Relaxed structures: Fd-3m Si(100) on Pnma GeSe(100)

7 cells of Si(100) on 6 of GeSe(100), with [013] along [021]; the film is strained by +3.0% and −2.4% in the plane and −0.2% along its normal. The learned potential PET-MAD placed the film on the substrate, for up to three pairs of terminations. DFT then relaxed up to 6 Å on each side of the interface, with the rest of the substrate held and the rest of the film rigid, and the same atoms of each slab alone.

The interface (Ge60H14Se60Si119), relaxed in r2SCAN+rVV10:
253
Lattice="7.5709 4.5711 0 -7.5709 9.1422 0 0 0 64" pbc="T T F"
Ge -0.952 2.819 6.993
Ge 2.833 2.819 6.993
Ge -4.737 7.391 6.993
Ge -0.952 7.391 6.993
Ge 2.833 7.39 6.993
Ge -0.952 11.962 6.993
Se -2.842 4.536 7.205
Se 0.943 4.536 7.205
Se 4.729 4.536 7.205
Se -6.628 9.107 7.205
Se -2.842 9.107 7.205
Se 0.943 9.107 7.205
Se -0.948 2.262 9.466
Se 2.837 2.262 9.466
Se -4.734 6.833 9.466
Se -0.948 6.833 9.466
Se 2.837 6.833 9.466
Se -0.948 11.404 9.466
Ge -2.841 5.123 9.681
Ge 0.944 5.123 9.681
Ge 4.729 5.123 9.681
Ge -6.627 9.694 9.681
Ge -2.841 9.694 9.681
Ge 0.944 9.694 9.681
Ge -0.946 4.04 12.509
Ge 2.839 4.04 12.509
Ge 6.625 4.04 12.509
Ge -4.732 8.611 12.509
Ge -0.946 8.611 12.509
Ge 2.839 8.611 12.509
Se 0.946 2.337 12.777
Se -2.839 6.908 12.777
Se 0.946 6.908 12.777
Se 4.732 6.908 12.777
Se -2.839 11.479 12.777
Se 0.946 11.479 12.777
Se -0.946 4.623 15.005
Se 2.839 4.623 15.005
Se 6.624 4.623 15.005
Se -4.732 9.194 15.005
Se -0.946 9.194 15.005
Se 2.839 9.194 15.005
Ge 0.946 1.754 15.273
Ge -2.839 6.325 15.273
Ge 0.946 6.325 15.273
Ge 4.732 6.325 15.273
Ge -2.839 10.896 15.273
Ge 0.946 10.896 15.273
Ge -0.946 2.817 17.961
Ge 2.839 2.817 17.961
Ge -4.732 7.388 17.961
Ge -0.946 7.388 17.961
Ge 2.839 7.388 17.961
Ge -0.946 11.959 17.961
Se -2.839 4.519 18.229
Se 0.946 4.519 18.229
Se 4.732 4.519 18.229
Se -6.624 9.091 18.229
Se -2.839 9.091 18.229
Se 0.946 9.091 18.229
Se -0.946 2.234 20.457
Se 2.839 2.234 20.457
Se -4.732 6.805 20.457
Se -0.946 6.805 20.457
Se 2.839 6.805 20.457
Se -0.946 11.376 20.457
Ge -2.839 5.103 20.725
Ge 0.946 5.103 20.725
Ge 4.732 5.103 20.725
Ge -6.624 9.674 20.725
Ge -2.839 9.674 20.725
Ge 0.946 9.674 20.725
Ge -0.946 4.04 23.413
Ge 2.839 4.04 23.413
Ge 6.625 4.04 23.413
Ge -4.732 8.611 23.413
Ge -0.946 8.611 23.413
Ge 2.839 8.611 23.413
Se 0.946 2.337 23.681
Se -2.839 6.908 23.681
Se 0.946 6.908 23.681
Se 4.732 6.908 23.681
Se -2.839 11.479 23.681
Se 0.946 11.479 23.681
Se -0.946 4.623 25.91
Se 2.839 4.623 25.91
Se 6.624 4.623 25.91
Se -4.732 9.194 25.91
Se -0.946 9.194 25.91
Se 2.839 9.194 25.91
Ge 0.946 1.754 26.177
Ge -2.839 6.325 26.177
Ge 0.946 6.325 26.177
Ge 4.732 6.325 26.177
Ge -2.839 10.896 26.177
Ge 0.946 10.896 26.177
Ge -0.886 12.482 28.265
Ge -0.811 2.972 28.736
Ge 3.012 3.123 28.757
Se -2.753 4.478 28.872
Ge 3.297 7.079 28.89
Se 1.078 4.728 29.055
Se -6.594 9.23 29.05
Ge -4.881 7.387 29.228
Se 4.812 4.814 29.266
Se -2.819 8.98 29.518
Ge -0.779 7.446 29.607
Se 0.814 9.351 29.727
Se -0.856 2.85 31.303
Se 2.769 2.327 31.354
Se 2.831 7.016 31.449
Ge 0.954 4.812 31.641
Se -4.891 7.183 31.765
Ge -3.1 9.841 31.773
Ge 0.913 10.226 31.946
Ge -2.901 4.275 31.98
Se -1.265 11.574 32.035
Ge 0.647 0.976 32.102
Se -0.937 6.563 32.096
Ge 4.279 5.511 32.86
Si 2.461 4.308 34.139
Si 4.763 7.596 34.12
Si 1.072 2.23 34.186
Si -0.087 7.266 34.205
Si 1.208 9.281 34.169
Si -3.224 9.388 34.237
Si -1.881 11.383 34.343
Si 3.262 8.874 35.334
Si -0.934 2.543 35.419
Si -2.031 7.75 35.415
Si -5.255 9.79 35.383
Si 4.35 3.785 35.492
Si 1.165 5.716 35.471
Si 0.07 10.861 35.497
Si -3.224 6.046 36.626
Si 5.573 5.421 36.716
Si -6.364 8.05 36.658
Si -0.004 4.175 36.816
Si 2.252 7.337 36.809
Si 3.359 2.157 36.878
Si -1.001 9.302 36.904
Si 7.143 4.406 38.116
Si -1.626 5.131 38.147
Si 3.921 6.364 38.134
Si -4.783 7.047 38.089
Si 1.66 3.154 38.157
Si 0.65 8.311 38.201
Si -2.623 10.302 38.229
Si 0.619 1.49 39.488
Si -2.625 3.449 39.488
Si 2.782 4.755 39.488
Si -0.462 6.714 39.488
Si -3.707 8.673 39.488
Si 1.701 9.979 39.488
Si -1.544 11.938 39.488
Si -1.002 2.469 40.866
Si 4.405 3.775 40.866
Si 1.161 5.734 40.866
Si -2.084 7.693 40.866
Si 3.324 8.999 40.866
Si -5.329 9.652 40.866
Si 0.079 10.959 40.866
Si 3.323 2.143 42.199
Si 0.079 4.102 42.199
Si 5.486 5.408 42.199
Si -3.166 6.061 42.199
Si 2.242 7.367 42.199
Si -6.411 8.02 42.199
Si -1.003 9.326 42.199
Si 1.701 3.122 43.577
Si 7.109 4.428 43.577
Si -1.543 5.081 43.577
Si 3.864 6.387 43.577
Si -4.788 7.04 43.577
Si 0.62 8.346 43.577
Si -2.625 10.306 43.577
Si 0.619 1.49 44.91
Si -2.625 3.449 44.91
Si 2.782 4.755 44.91
Si -0.462 6.714 44.91
Si -3.707 8.673 44.91
Si 1.701 9.979 44.91
Si -1.544 11.938 44.91
Si -1.002 2.469 46.288
Si 4.405 3.775 46.288
Si 1.161 5.734 46.288
Si -2.084 7.693 46.288
Si 3.324 8.999 46.288
Si -5.329 9.652 46.288
Si 0.079 10.959 46.288
Si 3.323 2.143 47.621
Si 0.079 4.102 47.621
Si 5.486 5.408 47.621
Si -3.166 6.061 47.621
Si 2.242 7.367 47.621
Si -6.411 8.02 47.621
Si -1.003 9.326 47.621
Si 1.701 3.122 49
Si 7.109 4.428 49
Si -1.543 5.081 49
Si 3.864 6.387 49
Si -4.788 7.04 49
Si 0.62 8.346 49
Si -2.625 10.306 49
Si 0.619 1.49 50.333
Si -2.625 3.449 50.333
Si 2.782 4.755 50.333
Si -0.462 6.714 50.333
Si -3.707 8.673 50.333
Si 1.701 9.979 50.333
Si -1.544 11.938 50.333
Si -1.001 2.473 51.708
Si 4.407 3.779 51.708
Si 1.162 5.738 51.708
Si -2.083 7.697 51.708
Si 3.325 9.004 51.708
Si -5.327 9.656 51.708
Si 0.08 10.963 51.708
Si 3.345 2.135 53.038
Si 0.1 4.094 53.038
Si 5.508 5.4 53.038
Si -3.145 6.053 53.038
Si 2.263 7.359 53.038
Si -6.389 8.012 53.038
Si -0.982 9.318 53.038
Si 1.726 3.115 54.415
Si 7.133 4.421 54.415
Si -1.519 5.074 54.415
Si 3.889 6.38 54.415
Si -4.764 7.033 54.415
Si 0.644 8.339 54.415
Si -2.601 10.298 54.415
Si 0.378 1.659 55.68
Si -2.866 3.618 55.68
Si 2.541 4.924 55.68
Si -0.703 6.883 55.68
Si -3.948 8.842 55.68
Si 1.46 10.148 55.68
Si -1.785 12.107 55.68
H -0.847 2.477 55.877
H 4.561 3.783 55.877
H 1.316 5.742 55.877
H -1.928 7.702 55.877
H 3.479 9.008 55.877
H -5.173 9.661 55.877
H 0.235 10.967 55.877
H 0.805 1.348 57.067
H -2.439 3.307 57.067
H 2.969 4.613 57.067
H -0.276 6.572 57.067
H -3.521 8.531 57.067
H 1.887 9.837 57.067
H -1.358 11.796 57.067

The strained slab of Fd-3m Si(100) alone (H14Si119), relaxed in r2SCAN+rVV10:
133
Lattice="7.5709 4.5711 0 -7.5709 9.1422 0 0 0 38.4" pbc="T T F"
Si -2.198 3.927 7.637
Si -4.002 8.097 7.583
Si -1.151 12.513 7.623
Si 2.464 3.816 8.004
Si 0.12 0.621 8.331
Si 2.29 10.826 8.329
Si -0.93 5.758 8.412
Si 4.553 3.924 8.998
Si -5.257 9.498 9.023
Si 0.08 11.085 9.036
Si 1.307 5.577 9.089
Si -2.177 7.624 9.078
Si 3.528 9.015 9.093
Si -1.035 2.496 9.151
Si 3.31 2.166 10.271
Si 2.244 7.403 10.344
Si -1.008 9.341 10.3
Si 0.108 4.035 10.516
Si 5.394 5.495 10.514
Si -6.435 8.043 10.546
Si -3.161 6.075 10.586
Si 0.611 8.386 11.748
Si -2.617 10.34 11.742
Si 1.774 3.109 11.834
Si 7.054 4.484 11.855
Si -1.512 5.073 11.88
Si 3.789 6.462 11.857
Si -4.794 7.084 11.907
Si 0.618 1.519 13.166
Si -2.627 3.478 13.166
Si 2.781 4.785 13.166
Si -0.463 6.743 13.166
Si -3.708 8.703 13.166
Si 1.7 10.009 13.166
Si -1.545 11.968 13.166
Si -1.004 2.498 14.545
Si 4.404 3.804 14.545
Si 1.159 5.764 14.545
Si -2.085 7.723 14.545
Si 3.322 9.029 14.545
Si -5.33 9.682 14.545
Si 0.078 10.988 14.545
Si 3.322 2.172 15.878
Si 0.077 4.131 15.878
Si 5.485 5.438 15.878
Si -3.167 6.09 15.878
Si 2.24 7.396 15.878
Si -6.412 8.05 15.878
Si -1.004 9.356 15.878
Si 1.7 3.151 17.256
Si 7.108 4.458 17.256
Si -1.544 5.111 17.256
Si 3.863 6.417 17.256
Si -4.789 7.07 17.256
Si 0.619 8.376 17.256
Si -2.626 10.335 17.256
Si 0.618 1.519 18.589
Si -2.627 3.478 18.589
Si 2.781 4.785 18.589
Si -0.463 6.743 18.589
Si -3.708 8.703 18.589
Si 1.7 10.009 18.589
Si -1.545 11.968 18.589
Si -1.004 2.498 19.967
Si 4.404 3.804 19.967
Si 1.159 5.764 19.967
Si -2.085 7.723 19.967
Si 3.322 9.029 19.967
Si -5.33 9.682 19.967
Si 0.078 10.988 19.967
Si 3.322 2.172 21.3
Si 0.077 4.131 21.3
Si 5.485 5.438 21.3
Si -3.167 6.09 21.3
Si 2.24 7.396 21.3
Si -6.412 8.05 21.3
Si -1.004 9.356 21.3
Si 1.7 3.151 22.678
Si 7.108 4.458 22.678
Si -1.544 5.111 22.678
Si 3.863 6.417 22.678
Si -4.789 7.07 22.678
Si 0.619 8.376 22.678
Si -2.626 10.335 22.678
Si 0.618 1.519 24.011
Si -2.627 3.478 24.011
Si 2.781 4.785 24.011
Si -0.463 6.743 24.011
Si -3.708 8.703 24.011
Si 1.7 10.009 24.011
Si -1.545 11.968 24.011
Si -1.002 2.502 25.387
Si 4.405 3.808 25.387
Si 1.161 5.768 25.387
Si -2.084 7.727 25.387
Si 3.324 9.033 25.387
Si -5.329 9.686 25.387
Si 0.079 10.992 25.387
Si 3.343 2.164 26.717
Si 0.099 4.123 26.717
Si 5.506 5.429 26.717
Si -3.146 6.082 26.717
Si 2.262 7.388 26.717
Si -6.391 8.041 26.717
Si -0.983 9.347 26.717
Si 1.724 3.144 28.093
Si 7.132 4.45 28.093
Si -1.52 5.103 28.093
Si 3.888 6.409 28.093
Si -4.765 7.062 28.093
Si 0.643 8.368 28.093
Si -2.602 10.327 28.093
Si 0.377 1.688 29.359
Si -2.868 3.647 29.359
Si 2.54 4.953 29.359
Si -0.704 6.912 29.359
Si -3.949 8.871 29.359
Si 1.459 10.177 29.359
Si -1.786 12.136 29.359
H -0.848 2.507 29.556
H 4.56 3.813 29.556
H 1.315 5.772 29.556
H -1.93 7.731 29.556
H 3.478 9.037 29.556
H -5.174 9.69 29.556
H 0.233 10.996 29.556
H 0.804 1.377 30.746
H -2.44 3.336 30.746
H 2.967 4.642 30.746
H -0.277 6.601 30.746
H -3.522 8.56 30.746
H 1.886 9.866 30.746
H -1.359 11.825 30.746
